Relaxed point defects in HfO2 (Pca21)

Each is one defect in a periodic cell, named by the atoms that it adds and removes. Nearby atoms may have rearranged, and its site needn't be the most stable one. Unless it was free, the lattice is the bulk crystal's, which may come from another functional.

One interstitial Ni atom (Hf32NiO64, charge +2, atomic moments summing to 1.9 μB), loosely relaxed in r2SCAN:
97
Lattice="10.4936 0 0 5.2468 -10.0611 0 5.2468 0 -10.1195" pbc="T T T"
Hf 10.645 -8.865 -10.083
Hf 16.228 -8.895 -10.087
Hf 18.562 -6.161 -10.111
Hf 10.666 -3.835 -10.114
Hf 8.069 -1.294 -10.099
Hf 13.361 -1.208 -10.106
Ni 13.7 -8.642 -9.881
O 12.269 -9.928 -8.976
O 14.818 -9.951 -8.937
O 14.533 -4.849 -8.856
O 19.965 -9.953 -8.809
O 11.902 -5.187 -8.841
O 17.161 -5.181 -8.844
O 9.288 -4.818 -8.847
O 12.129 -0.118 -8.836
O 13.78 -7.26 -8.399
O 6.016 -2.758 -8.39
O 16.519 -7.85 -8.304
O 8.596 -7.207 -8.34
O 11.225 -2.824 -8.337
O 8.599 -2.179 -8.313
O 13.846 -2.218 -8.294
O 11.179 -7.843 -8.249
Hf 10.296 -6.184 -7.565
Hf 15.582 -6.2 -7.6
Hf 7.705 -3.852 -7.577
Hf 12.927 -3.853 -7.553
Hf 10.36 -1.193 -7.556
Hf 18.262 -8.845 -7.507
Hf 5.031 -1.263 -7.475
Hf 12.879 -8.77 -7.333
O 6.397 -0.149 -6.351
O 9.036 -9.911 -6.264
O 14.288 -9.905 -6.336
O 6.429 -5.231 -6.325
O 11.686 -5.221 -6.307
O 14.323 -4.852 -6.325
O 9.047 -4.842 -6.306
O 11.674 -0.172 -6.321
O 14.925 -7.269 -5.893
O 7.12 -7.877 -5.753
O 9.725 -7.23 -5.793
O 12.37 -2.859 -5.784
O 7.102 -2.836 -5.817
O 9.754 -2.195 -5.787
O 4.486 -2.213 -5.745
O 12.319 -7.85 -5.633
Hf 15.871 -8.887 -5.077
Hf 8.021 -1.198 -5.053
Hf 10.584 -8.892 -4.998
Hf 8.023 -6.203 -5.032
Hf 13.281 -6.16 -5.019
Hf 5.408 -3.886 -5.039
Hf 10.632 -3.864 -5.036
Hf 13.236 -1.203 -5.02
O 9.236 -9.888 -3.759
O 14.507 -9.873 -3.803
O 6.646 -5.205 -3.789
O 11.874 -5.239 -3.775
O 9.273 -4.863 -3.782
O 14.515 -4.851 -3.793
O 6.629 -0.199 -3.819
O 11.858 -0.2 -3.809
O 5.931 -7.876 -3.292
O 13.837 -7.205 -3.267
O 11.194 -2.854 -3.258
O 5.951 -2.846 -3.257
O 8.571 -2.171 -3.27
O 11.168 -7.929 -3.182
O 8.578 -7.219 -3.249
O 3.317 -2.185 -3.234
Hf 7.642 -8.906 -2.604
Hf 12.971 -8.906 -2.571
Hf 5.071 -6.21 -2.509
Hf 10.317 -6.227 -2.52
Hf 12.928 -3.871 -2.535
Hf 7.694 -3.833 -2.537
Hf 5.074 -1.183 -2.529
Hf 10.321 -1.162 -2.524
O 8.994 -9.866 -1.252
O 6.453 -5.175 -1.269
O 3.832 -4.827 -1.268
O 9.101 -4.836 -1.281
O 6.508 -0.229 -1.278
O 1.169 -0.146 -1.27
O 14.327 -9.857 -1.245
O 11.688 -5.248 -1.248
O 7.123 -7.757 -0.806
O 12.504 -7.847 -0.779
O 1.913 -2.889 -0.75
O 9.808 -2.191 -0.75
O 4.571 -7.171 -0.708
O 7.191 -2.866 -0.712
O 4.553 -2.173 -0.748
O 9.752 -7.288 -0.619
Hf 8.003 -6.019 -0.022
Hf 10.677 -3.861 -0.005

One interstitial Ni atom (Hf32NiO64, charge +4), loosely relaxed in r2SCAN:
97
Lattice="10.4936 0 0 5.2468 -10.0611 0 5.2468 0 -10.1195" pbc="T T T"
Hf 10.656 -8.863 -10.051
Hf 16.401 -8.863 -10.052
Hf 18.588 -6.13 -10.109
Hf 10.67 -3.813 -10.114
Hf 13.407 -1.226 -10.088
Ni 13.795 -8.657 -9.903
O 12.512 -9.73 -9.066
O 14.923 -9.865 -8.999
O 14.537 -4.893 -8.852
O 11.902 -5.167 -8.831
O 17.182 -5.159 -8.841
O 9.297 -4.796 -8.839
O 12.276 -0.033 -8.823
O 14.895 -0.004 -8.817
O 13.777 -7.353 -8.547
O 8.633 -7.237 -8.397
O 6.036 -2.732 -8.429
O 16.576 -7.796 -8.289
O 11.228 -2.785 -8.349
O 13.859 -2.258 -8.287
O 8.582 -2.128 -8.338
O 11.204 -7.834 -8.213
Hf 10.279 -6.189 -7.564
Hf 15.614 -6.181 -7.593
Hf 7.715 -3.83 -7.584
Hf 12.905 -3.846 -7.53
Hf 10.327 -1.193 -7.539
Hf 18.281 -8.776 -7.406
Hf 5.026 -1.334 -7.403
Hf 12.908 -8.666 -7.213
O 14.26 -9.945 -6.353
O 6.391 -0.106 -6.411
O 6.418 -5.234 -6.32
O 11.664 -5.229 -6.296
O 9.024 -4.852 -6.3
O 14.323 -4.865 -6.323
O 11.63 -0.152 -6.322
O 9.002 -9.956 -6.231
O 14.751 -7.377 -6.058
O 9.624 -7.297 -5.854
O 7.038 -2.808 -5.864
O 12.341 -2.864 -5.781
O 9.718 -2.224 -5.832
O 17.519 -7.841 -5.718
O 4.442 -2.237 -5.671
O 12.234 -7.817 -5.559
Hf 15.822 -8.898 -5.077
Hf 7.996 -1.214 -5.063
Hf 10.538 -8.909 -4.99
Hf 8.008 -6.189 -5.015
Hf 13.256 -6.137 -5.005
Hf 5.397 -3.905 -5.024
Hf 10.605 -3.864 -5.036
Hf 13.196 -1.228 -4.98
O 14.475 -9.883 -3.815
O 11.845 -5.251 -3.769
O 6.63 -5.202 -3.78
O 9.261 -4.874 -3.785
O 14.483 -4.841 -3.794
O 6.598 -0.219 -3.847
O 11.816 -0.195 -3.814
O 9.21 -9.896 -3.707
O 5.922 -7.872 -3.267
O 8.577 -7.23 -3.25
O 13.859 -7.217 -3.314
O 11.193 -2.848 -3.279
O 8.566 -2.192 -3.305
O 11.147 -7.952 -3.166
O 5.951 -2.857 -3.248
O 3.301 -2.17 -3.181
Hf 7.616 -8.911 -2.639
Hf 12.973 -8.916 -2.6
Hf 10.332 -6.227 -2.553
Hf 5.058 -6.197 -2.511
Hf 12.909 -3.872 -2.539
Hf 7.705 -3.835 -2.53
Hf 5.106 -1.209 -2.535
Hf 10.302 -1.161 -2.522
O 6.465 -5.194 -1.26
O 9.116 -4.878 -1.284
O 3.841 -4.814 -1.271
O 6.515 -0.227 -1.278
O 14.323 -9.856 -1.239
O 8.916 -9.789 -1.196
O 11.674 -5.27 -1.241
O 1.155 -0.163 -1.247
O 12.56 -7.792 -0.845
O 12.394 -2.918 -0.76
O 9.794 -2.231 -0.79
O 7.237 -7.8 -0.735
O 4.638 -7.162 -0.707
O 7.194 -2.874 -0.71
O 4.541 -2.134 -0.74
O 9.751 -7.386 -0.558
Hf 7.986 -5.973 -0.012
Hf 10.677 -3.87 -0.008
Hf 2.794 -1.334 -0.016

One interstitial Ni atom (Hf32NiO64, charge -2), loosely relaxed in r2SCAN:
97
Lattice="10.4936 0 0 5.2468 -10.0611 0 5.2468 0 -10.1195" pbc="T T T"
Hf 15.916 -8.904 -10.115
Hf 15.886 -3.877 -10.095
Hf 10.672 -3.838 -10.081
Hf 13.191 -6.354 -9.982
O 14.54 -9.906 -8.918
O 19.785 -9.902 -8.943
O 11.58 -7.506 -8.888
O 9.299 -4.858 -8.865
O 6.665 -0.186 -8.933
O 11.914 -0.207 -8.867
O 17.179 -5.235 -8.85
O 11.973 -5.07 -8.826
O 14.564 -4.879 -8.826
O 13.854 -2.182 -8.357
O 16.475 -7.897 -8.313
O 8.608 -7.219 -8.309
O 5.963 -2.861 -8.299
O 11.202 -2.825 -8.277
O 8.575 -2.186 -8.325
O 13.893 -7.234 -8.205
Ni 10.122 -8.451 -7.849
Hf 15.596 -6.223 -7.578
Hf 7.699 -3.853 -7.596
Hf 13.007 -3.82 -7.577
Hf 5.093 -1.117 -7.573
Hf 10.296 -1.148 -7.605
Hf 12.757 -8.863 -7.547
Hf 18.171 -8.929 -7.53
Hf 10.383 -6.145 -7.507
O 14.305 -9.862 -6.367
O 6.494 -5.249 -6.316
O 11.769 -5.233 -6.293
O 9.123 -4.793 -6.331
O 14.359 -4.85 -6.313
O 6.555 -0.385 -6.278
O 11.654 -0.198 -6.34
O 3.717 -0.023 -6.296
O 7.203 -7.918 -5.751
O 12.4 -2.896 -5.774
O 4.542 -2.248 -5.77
O 9.802 -2.168 -5.759
O 12.456 -7.917 -5.7
O 15.073 -7.18 -5.741
O 7.204 -2.932 -5.747
O 9.823 -7.021 -5.563
Hf 10.637 -8.877 -5.217
Hf 15.875 -8.908 -5.087
Hf 8.049 -1.191 -5.066
Hf 8.053 -6.185 -5.035
Hf 13.31 -6.197 -5.039
Hf 5.444 -3.875 -5.047
Hf 10.66 -3.879 -5.046
Hf 13.258 -1.262 -5.015
O 9.282 -9.889 -3.852
O 14.51 -9.889 -3.834
O 6.662 -5.24 -3.753
O 11.906 -5.223 -3.777
O 14.536 -4.851 -3.785
O 9.27 -4.817 -3.758
O 6.645 -0.189 -3.808
O 11.867 -0.223 -3.846
O 5.926 -7.927 -3.288
O 13.819 -7.203 -3.253
O 11.21 -2.863 -3.262
O 11.18 -7.891 -3.214
O 8.558 -7.198 -3.248
O 5.952 -2.869 -3.24
O 3.33 -2.188 -3.207
O 8.564 -2.192 -3.224
Hf 7.729 -8.929 -2.644
Hf 12.905 -8.877 -2.562
Hf 5.097 -1.155 -2.565
Hf 10.297 -1.193 -2.561
Hf 5.086 -6.227 -2.53
Hf 10.278 -6.235 -2.496
Hf 7.697 -3.887 -2.473
Hf 12.935 -3.882 -2.497
O 9.099 -9.883 -1.323
O 14.337 -9.89 -1.331
O 11.671 -5.229 -1.253
O 3.808 -4.866 -1.264
O 1.257 -0.257 -1.344
O 6.467 -0.197 -1.277
O 6.397 -5.225 -1.22
O 9.025 -4.887 -1.217
O 7.207 -7.914 -0.962
O 4.505 -7.243 -0.792
O 9.794 -2.197 -0.75
O 12.41 -7.897 -0.724
O 9.766 -7.223 -0.663
O 1.922 -2.891 -0.699
O 7.162 -2.848 -0.711
O 4.556 -2.175 -0.732
Hf 5.508 -8.89 -0.165
Hf 13.304 -6.221 0
Hf 2.817 -1.177 -0.034
Hf 8.056 -1.163 -0.022

One interstitial Ni atom (Hf32NiO64, charge -1, atomic moments summing to 0.9 μB), loosely relaxed in r2SCAN:
97
Lattice="10.4936 0 0 5.2468 -10.0611 0 5.2468 0 -10.1195" pbc="T T T"
Hf 15.901 -3.879 -10.106
Hf 10.673 -3.845 -10.095
Hf 13.227 -6.297 -10.037
O 14.519 -9.895 -8.897
O 19.774 -9.906 -8.926
O 17.177 -5.241 -8.851
O 9.297 -4.859 -8.863
O 6.657 -0.186 -8.916
O 11.881 -0.216 -8.875
O 11.965 -5.101 -8.835
O 14.56 -4.863 -8.837
O 11.462 -7.58 -8.748
O 16.444 -7.894 -8.328
O 8.606 -7.229 -8.282
O 13.872 -7.226 -8.258
O 5.967 -2.869 -8.31
O 11.199 -2.838 -8.286
O 8.574 -2.188 -8.325
O 13.845 -2.174 -8.337
Ni 10.118 -8.508 -7.741
Hf 18.091 -8.919 -7.57
Hf 15.577 -6.211 -7.581
Hf 7.698 -3.862 -7.59
Hf 12.99 -3.822 -7.576
Hf 5.109 -1.154 -7.579
Hf 10.291 -1.163 -7.603
Hf 12.818 -8.883 -7.549
Hf 10.376 -6.117 -7.528
O 14.325 -9.863 -6.351
O 9.03 -9.953 -6.339
O 6.481 -5.24 -6.322
O 11.752 -5.215 -6.296
O 9.116 -4.803 -6.327
O 14.351 -4.842 -6.317
O 6.561 -0.376 -6.268
O 11.674 -0.2 -6.342
O 7.167 -7.908 -5.776
O 15.061 -7.185 -5.756
O 7.198 -2.925 -5.752
O 12.411 -2.87 -5.768
O 4.545 -2.213 -5.785
O 9.802 -2.17 -5.768
O 12.463 -7.899 -5.736
O 9.806 -7.085 -5.634
Hf 10.696 -8.893 -5.145
Hf 15.881 -8.901 -5.072
Hf 5.441 -3.869 -5.052
Hf 8.057 -1.196 -5.058
Hf 8.053 -6.202 -5.049
Hf 13.312 -6.195 -5.039
Hf 10.669 -3.863 -5.04
Hf 13.289 -1.21 -5.048
O 9.294 -9.891 -3.842
O 14.524 -9.894 -3.818
O 6.664 -5.236 -3.769
O 11.915 -5.22 -3.781
O 14.542 -4.85 -3.788
O 9.279 -4.83 -3.769
O 6.666 -0.188 -3.794
O 11.891 -0.215 -3.841
O 5.937 -7.92 -3.273
O 8.566 -7.206 -3.257
O 13.827 -7.209 -3.255
O 11.2 -7.887 -3.238
O 5.957 -2.868 -3.248
O 11.207 -2.87 -3.248
O 3.331 -2.185 -3.24
O 8.573 -2.199 -3.23
Hf 7.725 -8.918 -2.615
Hf 5.091 -1.168 -2.556
Hf 10.309 -1.196 -2.552
Hf 12.927 -8.882 -2.542
Hf 5.084 -6.223 -2.531
Hf 10.298 -6.231 -2.515
Hf 7.699 -3.886 -2.495
Hf 12.947 -3.873 -2.51
O 9.091 -9.886 -1.31
O 14.333 -9.898 -1.315
O 11.683 -5.234 -1.258
O 3.816 -4.865 -1.263
O 1.244 -0.244 -1.33
O 6.46 -0.199 -1.276
O 6.415 -5.233 -1.231
O 9.033 -4.89 -1.228
O 7.198 -7.911 -0.892
O 4.507 -7.244 -0.778
O 12.407 -7.903 -0.715
O 9.772 -7.221 -0.699
O 1.922 -2.885 -0.709
O 7.161 -2.857 -0.718
O 4.548 -2.179 -0.735
O 9.789 -2.201 -0.741
Hf 5.482 -8.903 -0.138
Hf 10.646 -8.909 -0.014
Hf 13.301 -6.224 0.001
Hf 2.806 -1.18 -0.025
Hf 8.05 -1.176 -0.018

One interstitial Ni atom (Hf32NiO64, charge +1, atomic moments summing to 1 μB), loosely relaxed in r2SCAN:
97
Lattice="10.4936 0 0 5.2468 -10.0611 0 5.2468 0 -10.1195" pbc="T T T"
O 14.529 -9.875 -8.863
O 11.919 -5.176 -8.88
O 17.149 -5.224 -8.873
O 9.274 -4.796 -8.892
O 14.531 -4.834 -8.873
O 6.669 -0.15 -8.859
O 11.877 -0.213 -8.875
O 19.83 -9.84 -8.845
O 16.392 -7.879 -8.351
O 11.269 -7.755 -8.429
O 8.543 -7.169 -8.298
O 13.823 -7.198 -8.321
O 5.966 -2.87 -8.331
O 11.202 -2.864 -8.316
O 8.56 -2.167 -8.305
O 13.835 -2.158 -8.321
Hf 12.977 -8.891 -7.58
Hf 17.991 -8.88 -7.586
Hf 15.555 -6.181 -7.599
Hf 10.353 -6.033 -7.635
Hf 7.692 -3.865 -7.6
Hf 12.967 -3.836 -7.598
Hf 5.105 -1.228 -7.565
Hf 10.304 -1.194 -7.599
Ni 9.915 -8.571 -7.379
O 9.028 -9.918 -6.334
O 14.324 -9.881 -6.325
O 6.467 -5.234 -6.344
O 11.72 -5.203 -6.338
O 9.102 -4.851 -6.348
O 14.334 -4.847 -6.339
O 6.501 -0.274 -6.281
O 11.654 -0.184 -6.329
O 9.834 -7.259 -5.858
O 7.134 -7.891 -5.786
O 12.439 -7.913 -5.777
O 15.039 -7.209 -5.797
O 7.177 -2.895 -5.78
O 12.417 -2.856 -5.791
O 4.549 -2.204 -5.786
O 9.793 -2.19 -5.788
Hf 8.052 -6.217 -5.083
Hf 13.307 -6.217 -5.063
Hf 5.434 -3.883 -5.06
Hf 8.061 -1.208 -5.059
Hf 10.751 -8.934 -4.973
Hf 15.883 -8.893 -5.034
Hf 10.682 -3.854 -5.048
Hf 13.29 -1.2 -5.044
O 9.318 -9.912 -3.796
O 14.548 -9.904 -3.786
O 6.684 -5.249 -3.816
O 11.924 -5.232 -3.809
O 9.297 -4.867 -3.822
O 14.547 -4.866 -3.808
O 6.701 -0.202 -3.769
O 11.927 -0.197 -3.81
O 8.616 -7.24 -3.32
O 13.849 -7.226 -3.269
O 5.966 -2.883 -3.254
O 11.218 -2.875 -3.257
O 3.345 -2.197 -3.257
O 8.599 -2.205 -3.254
O 5.964 -7.911 -3.24
O 11.24 -7.894 -3.232
Hf 7.729 -8.9 -2.561
Hf 12.98 -8.895 -2.502
Hf 5.09 -6.217 -2.535
Hf 10.333 -6.206 -2.54
Hf 7.714 -3.881 -2.546
Hf 12.964 -3.878 -2.532
Hf 5.094 -1.205 -2.518
Hf 10.335 -1.206 -2.531
O 9.087 -9.883 -1.276
O 14.353 -9.887 -1.257
O 6.47 -5.224 -1.281
O 11.716 -5.235 -1.282
O 3.85 -4.855 -1.281
O 9.09 -4.857 -1.284
O 1.235 -0.212 -1.289
O 6.468 -0.197 -1.27
O 7.179 -7.892 -0.773
O 9.779 -7.213 -0.754
O 12.412 -7.906 -0.709
O 4.535 -7.218 -0.74
O 1.928 -2.87 -0.727
O 7.175 -2.85 -0.74
O 4.543 -2.169 -0.719
O 9.797 -2.181 -0.722
Hf 5.461 -8.9 -0.087
Hf 10.639 -8.907 -0.039
Hf 8.046 -6.215 -0.007
Hf 13.287 -6.218 -0.01
Hf 10.678 -3.874 -0.022
Hf 5.437 -3.845 -0.033
Hf 2.792 -1.179 0.001
Hf 8.052 -1.189 -0.001

One interstitial Ni atom (Hf32NiO64, charge +3, atomic moments summing to 1 μB), loosely relaxed in r2SCAN:
97
Lattice="10.4936 0 0 5.2468 -10.0611 0 5.2468 0 -10.1195" pbc="T T T"
Hf 10.652 -8.875 -10.059
Hf 16.328 -8.85 -10.08
Hf 18.582 -6.139 -10.109
Hf 13.266 -5.996 -10.116
Hf 10.677 -3.828 -10.114
Hf 13.385 -1.213 -10.091
Ni 13.734 -8.693 -9.883
O 14.87 -9.869 -8.987
O 12.414 -9.817 -9.023
O 14.54 -4.848 -8.851
O 20.076 -10.037 -8.825
O 11.905 -5.172 -8.831
O 17.174 -5.166 -8.842
O 9.294 -4.803 -8.841
O 12.209 -0.052 -8.834
O 13.789 -7.266 -8.441
O 8.619 -7.228 -8.378
O 6.03 -2.737 -8.421
O 16.55 -7.808 -8.299
O 11.222 -2.794 -8.343
O 13.843 -2.234 -8.283
O 8.588 -2.142 -8.332
O 11.192 -7.835 -8.23
Hf 10.286 -6.185 -7.565
Hf 15.583 -6.187 -7.597
Hf 7.707 -3.836 -7.582
Hf 12.911 -3.844 -7.538
Hf 10.326 -1.191 -7.548
Hf 18.259 -8.797 -7.445
Hf 5.026 -1.311 -7.43
Hf 12.897 -8.688 -7.271
O 14.265 -9.924 -6.351
O 6.388 -0.119 -6.389
O 9.009 -9.94 -6.262
O 6.42 -5.229 -6.319
O 11.667 -5.224 -6.298
O 14.317 -4.858 -6.322
O 9.03 -4.846 -6.302
O 11.637 -0.158 -6.322
O 14.84 -7.328 -5.964
O 7.058 -2.812 -5.851
O 9.662 -7.273 -5.835
O 12.346 -2.864 -5.78
O 9.73 -2.208 -5.821
O 7.067 -7.858 -5.725
O 4.456 -2.23 -5.702
O 12.271 -7.826 -5.592
Hf 15.842 -8.891 -5.068
Hf 8 -1.202 -5.063
Hf 10.559 -8.905 -5.005
Hf 8.016 -6.191 -5.02
Hf 13.269 -6.145 -5.008
Hf 5.401 -3.893 -5.024
Hf 10.611 -3.865 -5.033
Hf 13.21 -1.219 -5.006
O 9.217 -9.894 -3.759
O 14.486 -9.881 -3.812
O 6.636 -5.204 -3.781
O 11.857 -5.248 -3.771
O 9.265 -4.878 -3.78
O 14.498 -4.847 -3.792
O 6.607 -0.214 -3.836
O 11.834 -0.205 -3.811
O 5.932 -7.883 -3.257
O 13.852 -7.215 -3.29
O 11.19 -2.855 -3.269
O 8.569 -2.188 -3.3
O 11.155 -7.946 -3.178
O 8.573 -7.23 -3.245
O 5.948 -2.855 -3.243
O 3.306 -2.179 -3.211
Hf 7.646 -8.931 -2.627
Hf 12.97 -8.917 -2.591
Hf 5.068 -6.205 -2.508
Hf 10.322 -6.238 -2.524
Hf 12.919 -3.875 -2.543
Hf 7.7 -3.832 -2.526
Hf 5.078 -1.185 -2.525
Hf 10.307 -1.166 -2.522
O 8.961 -9.874 -1.264
O 6.476 -5.205 -1.256
O 9.115 -4.854 -1.277
O 3.845 -4.822 -1.27
O 1.161 -0.16 -1.257
O 6.512 -0.222 -1.276
O 14.323 -9.856 -1.245
O 11.689 -5.259 -1.245
O 12.548 -7.808 -0.824
O 12.399 -2.907 -0.766
O 9.796 -2.213 -0.776
O 7.221 -7.812 -0.727
O 4.625 -7.168 -0.703
O 7.194 -2.873 -0.707
O 4.549 -2.165 -0.739
O 9.755 -7.331 -0.597
Hf 10.678 -3.864 -0.013
Hf 2.805 -1.322 -0.017

One interstitial Cu atom (CuHf32O64, charge +3), loosely relaxed in r2SCAN:
97
Lattice="10.4936 0 0 5.2468 -10.0611 0 5.2468 0 -10.1195" pbc="T T T"
Hf 10.569 -8.913 -10.067
Hf 16.232 -8.827 -10.113
Hf 18.582 -6.15 -10.107
Hf 7.973 -1.314 -10.074
Hf 13.305 -1.221 -10.105
Cu 13.686 -8.636 -9.899
O 14.618 -9.828 -8.895
O 11.906 -5.187 -8.857
O 17.172 -5.207 -8.859
O 14.527 -4.901 -8.855
O 9.296 -4.832 -8.852
O 19.8 -9.914 -8.806
O 6.704 -0.171 -8.823
O 11.984 -0.157 -8.841
O 13.709 -7.37 -8.514
O 11.157 -7.912 -8.264
O 16.507 -7.862 -8.311
O 8.584 -7.219 -8.33
O 5.981 -2.848 -8.342
O 11.208 -2.832 -8.326
O 8.584 -2.172 -8.312
O 13.837 -2.218 -8.312
Hf 10.297 -6.221 -7.569
Hf 15.615 -6.202 -7.59
Hf 7.708 -3.871 -7.571
Hf 5.06 -1.226 -7.552
Hf 10.334 -1.198 -7.555
Hf 18.236 -8.885 -7.516
Hf 12.926 -3.851 -7.55
Hf 12.806 -8.916 -7.366
O 9.042 -9.913 -6.252
O 14.278 -9.937 -6.326
O 6.437 -5.249 -6.344
O 11.69 -5.242 -6.324
O 9.058 -4.872 -6.319
O 14.322 -4.879 -6.345
O 6.384 -0.2 -6.272
O 11.666 -0.193 -6.325
O 14.933 -7.287 -5.931
O 9.742 -7.243 -5.781
O 7.137 -2.881 -5.79
O 12.385 -2.883 -5.774
O 4.507 -2.217 -5.78
O 9.772 -2.212 -5.803
O 7.12 -7.901 -5.745
O 12.333 -7.895 -5.692
Hf 15.863 -8.907 -5.083
Hf 13.273 -6.194 -5.05
Hf 5.398 -3.891 -5.078
Hf 10.59 -8.904 -4.974
Hf 8.035 -6.224 -5.04
Hf 10.635 -3.888 -5.046
Hf 8.024 -1.227 -5.032
Hf 13.262 -1.231 -5.028
O 14.519 -9.892 -3.795
O 11.882 -5.252 -3.798
O 6.633 -5.228 -3.81
O 9.264 -4.871 -3.793
O 14.506 -4.856 -3.818
O 6.645 -0.219 -3.789
O 11.865 -0.222 -3.816
O 9.249 -9.902 -3.696
O 5.935 -7.888 -3.279
O 13.848 -7.221 -3.293
O 5.949 -2.868 -3.275
O 11.195 -2.873 -3.255
O 8.58 -2.186 -3.253
O 11.193 -7.927 -3.19
O 8.578 -7.229 -3.243
O 3.33 -2.194 -3.226
Hf 7.621 -8.911 -2.646
Hf 12.984 -8.919 -2.581
Hf 7.697 -3.861 -2.572
Hf 12.925 -3.894 -2.557
Hf 5.065 -6.201 -2.54
Hf 10.336 -6.227 -2.524
Hf 5.105 -1.244 -2.527
Hf 10.321 -1.188 -2.511
O 6.474 -5.202 -1.285
O 11.721 -5.243 -1.265
O 3.859 -4.819 -1.278
O 9.115 -4.781 -1.292
O 6.466 -0.201 -1.274
O 1.166 -0.132 -1.254
O 14.303 -9.886 -1.244
O 8.924 -9.758 -1.161
O 12.534 -7.859 -0.762
O 12.391 -2.897 -0.753
O 7.156 -7.787 -0.74
O 4.603 -7.192 -0.725
O 9.824 -7.186 -0.668
O 7.151 -2.866 -0.744
O 9.805 -2.175 -0.704
O 4.522 -2.121 -0.711
Hf 8.022 -5.97 -0.046
Hf 10.676 -3.874 0
Hf 5.41 -3.83 0.001

One interstitial Cu atom (CuHf32O64, charge -1), loosely relaxed in r2SCAN:
97
Lattice="10.4936 0 0 5.2468 -10.0611 0 5.2468 0 -10.1195" pbc="T T T"
Hf 18.563 -6.229 -10.101
Hf 15.9 -3.886 -10.093
Hf 10.687 -3.835 -10.077
Hf 13.186 -6.339 -9.982
O 14.536 -9.897 -8.889
O 19.798 -9.859 -8.912
O 11.511 -7.47 -8.894
O 11.907 -0.21 -8.859
O 6.658 -0.149 -8.907
O 17.194 -5.243 -8.834
O 11.982 -5.06 -8.808
O 9.317 -4.868 -8.847
O 14.571 -4.871 -8.817
O 16.466 -7.895 -8.305
O 8.654 -7.249 -8.251
O 5.97 -2.866 -8.292
O 11.209 -2.822 -8.271
O 8.573 -2.187 -8.315
O 13.86 -2.163 -8.339
O 13.877 -7.228 -8.202
Cu 10.205 -8.531 -7.703
Hf 15.594 -6.208 -7.563
Hf 7.707 -3.861 -7.576
Hf 13.016 -3.81 -7.56
Hf 5.108 -1.163 -7.552
Hf 10.293 -1.163 -7.588
Hf 12.833 -8.874 -7.514
Hf 18.099 -8.932 -7.545
Hf 10.404 -6.107 -7.519
O 8.972 -10.024 -6.314
O 14.311 -9.869 -6.34
O 6.497 -5.246 -6.307
O 11.771 -5.222 -6.284
O 9.137 -4.797 -6.324
O 14.366 -4.845 -6.3
O 11.649 -0.185 -6.336
O 6.559 -0.401 -6.247
O 7.188 -7.912 -5.756
O 12.411 -2.878 -5.763
O 4.549 -2.238 -5.776
O 9.808 -2.172 -5.751
O 12.491 -7.918 -5.679
O 15.078 -7.181 -5.738
O 7.211 -2.938 -5.737
O 9.829 -7.054 -5.603
Hf 10.697 -8.886 -5.145
Hf 15.881 -8.899 -5.057
Hf 8.068 -6.199 -5.036
Hf 13.323 -6.194 -5.02
Hf 5.455 -3.878 -5.033
Hf 10.674 -3.872 -5.025
Hf 8.058 -1.203 -5.039
Hf 13.281 -1.24 -5.015
O 9.31 -9.9 -3.838
O 14.529 -9.898 -3.809
O 11.922 -5.221 -3.766
O 14.55 -4.851 -3.771
O 9.286 -4.83 -3.753
O 6.672 -0.184 -3.777
O 11.892 -0.223 -3.837
O 6.675 -5.244 -3.747
O 5.943 -7.928 -3.265
O 8.581 -7.211 -3.255
O 11.202 -7.887 -3.205
O 13.837 -7.207 -3.244
O 5.967 -2.869 -3.235
O 11.223 -2.87 -3.243
O 3.345 -2.192 -3.214
O 8.581 -2.205 -3.212
Hf 7.75 -8.931 -2.634
Hf 12.931 -8.875 -2.533
Hf 5.095 -6.223 -2.521
Hf 10.294 -6.232 -2.484
Hf 7.71 -3.894 -2.47
Hf 12.953 -3.88 -2.487
Hf 5.108 -1.168 -2.542
Hf 10.312 -1.206 -2.548
O 9.105 -9.886 -1.304
O 14.353 -9.896 -1.307
O 1.263 -0.255 -1.332
O 6.476 -0.197 -1.26
O 6.412 -5.233 -1.207
O 11.691 -5.237 -1.239
O 3.821 -4.868 -1.243
O 9.039 -4.887 -1.211
O 7.215 -7.922 -0.941
O 4.498 -7.256 -0.798
O 12.414 -7.901 -0.696
O 9.765 -7.223 -0.66
O 1.928 -2.885 -0.691
O 7.168 -2.844 -0.706
O 4.555 -2.174 -0.717
O 9.802 -2.198 -0.728
Hf 5.517 -8.892 -0.186
Hf 10.658 -8.908 -0.001
Hf 2.817 -1.178 -0.013
Hf 8.066 -1.167 -0.011
